Relaxed structures: Fm-3m Ag(110) on Pm-3m Sr3BiN(110)

3 cells of Ag(110) on 1 of Sr3BiN(110), with [1-1-2] along [001]; the film is strained by +4.2% and +4.2% in the plane and −2.5% along its normal. The learned potential PET-MAD placed the film on the substrate, for up to three pairs of terminations. DFT then relaxed up to 6 Å on each side of the interface, with the rest of the substrate held and the rest of the film rigid, and the same atoms of each slab alone.

The interface (24 Ag, 6 Bi, 6 N and 18 Sr atoms), relaxed in r2SCAN+rVV10:
54
Lattice="5.2091 0 0 0 7.3668 0 0 0 46.08" pbc="T T F"
Sr 2.605 2.093 6.964
Sr 0.003 7.148 8.287
N 2.601 0.215 8.356
Bi 0.001 3.574 8.495
Sr 2.607 5.397 10.023
Sr 2.605 1.712 10.372
Bi 0 0 12.05
Sr 0 3.683 12.05
N 2.605 3.683 12.05
Sr 2.605 1.842 13.891
Sr 2.605 5.525 13.891
Sr 0 0 15.733
N 2.605 0 15.733
Bi 0 3.683 15.733
Sr 2.605 1.842 17.575
Sr 2.605 5.525 17.575
Bi 0 0 19.417
Sr 0 3.683 19.417
N 2.605 3.683 19.417
Sr 2.605 1.842 21.258
Sr 2.605 5.525 21.258
Sr 5.206 0.028 23.054
Bi 5.205 3.639 23.098
N 2.605 7.347 23.116
Sr 2.597 5.354 24.769
Sr 2.582 1.757 25.09
Bi 5.171 7.321 26.508
N 2.597 3.843 26.861
Sr 5.194 3.503 27.102
Sr 2.529 6.035 28.026
Ag 2.633 3.009 29.095
Ag 0.62 0.943 29.248
Ag 4.929 5.745 29.742
Ag 3.372 0.654 30.694
Ag 0.034 3.159 30.726
Ag 2.121 5.409 30.971
Ag 0.842 0.511 32.066
Ag 2.634 2.93 32.121
Ag 4.505 5.411 32.343
Ag 3.469 0.464 33.556
Ag 0.036 2.881 33.574
Ag 1.803 5.358 33.671
Ag 0.889 0.429 35.016
Ag 2.625 2.885 35.016
Ag 4.362 5.34 35.016
Ag 3.498 0.435 36.385
Ag 0.025 2.89 36.385
Ag 1.761 5.346 36.385
Ag 0.891 0.432 37.881
Ag 2.628 2.888 37.881
Ag 4.364 5.343 37.881
Ag 3.494 0.432 39.105
Ag 0.021 2.888 39.105
Ag 1.757 5.344 39.105

The slab of Pm-3m Sr3BiN(110) alone (6 Bi, 6 N and 18 Sr atoms), relaxed in r2SCAN+rVV10:
30
Lattice="5.2091 0 0 0 7.3668 0 0 0 34.56" pbc="T T F"
Sr 2.605 2.093 6.677
Sr 0.003 7.148 8
N 2.601 0.215 8.069
Bi 0.001 3.574 8.208
Sr 2.607 5.397 9.736
Sr 2.605 1.712 10.085
Bi 0 0 11.763
Sr 0 3.683 11.763
N 2.605 3.683 11.763
Sr 2.605 1.842 13.605
Sr 2.605 5.525 13.605
Sr 0 0 15.446
N 2.605 0 15.446
Bi 0 3.683 15.446
Sr 2.605 1.842 17.288
Sr 2.605 5.525 17.288
Bi 0 0 19.13
Sr 0 3.683 19.13
N 2.605 3.683 19.13
Sr 2.605 1.842 20.971
Sr 2.605 5.525 20.971
Sr 0 0.019 22.795
N 2.604 0.005 22.813
Bi 0 3.611 22.81
Sr 2.604 5.379 24.47
Sr 2.604 1.689 24.825
Bi 0 7.218 26.371
Sr 0 3.477 26.512
N 2.604 3.902 26.477
Sr 2.604 5.791 27.889

The strained slab of Fm-3m Ag(110) alone (24 Ag atoms), relaxed in r2SCAN+rVV10:
24
Lattice="5.2091 0 0 0 7.3668 0 0 0 23.04" pbc="T T F"
Ag 0.892 0.456 6.728
Ag 2.628 2.912 6.728
Ag 4.365 5.367 6.728
Ag 3.497 0.455 7.946
Ag 0.024 2.911 7.946
Ag 1.76 5.366 7.946
Ag 0.891 0.453 9.442
Ag 2.627 2.909 9.442
Ag 4.364 5.364 9.442
Ag 3.494 0.452 10.79
Ag 0.022 2.907 10.79
Ag 1.758 5.363 10.79
Ag 0.89 0.451 12.229
Ag 2.626 2.907 12.229
Ag 4.362 5.362 12.229
Ag 3.499 0.457 13.597
Ag 0.026 2.912 13.597
Ag 1.762 5.368 13.597
Ag 0.892 0.454 15.094
Ag 2.629 2.91 15.094
Ag 4.365 5.365 15.094
Ag 3.495 0.455 16.318
Ag 0.022 2.91 16.318
Ag 1.758 5.366 16.318
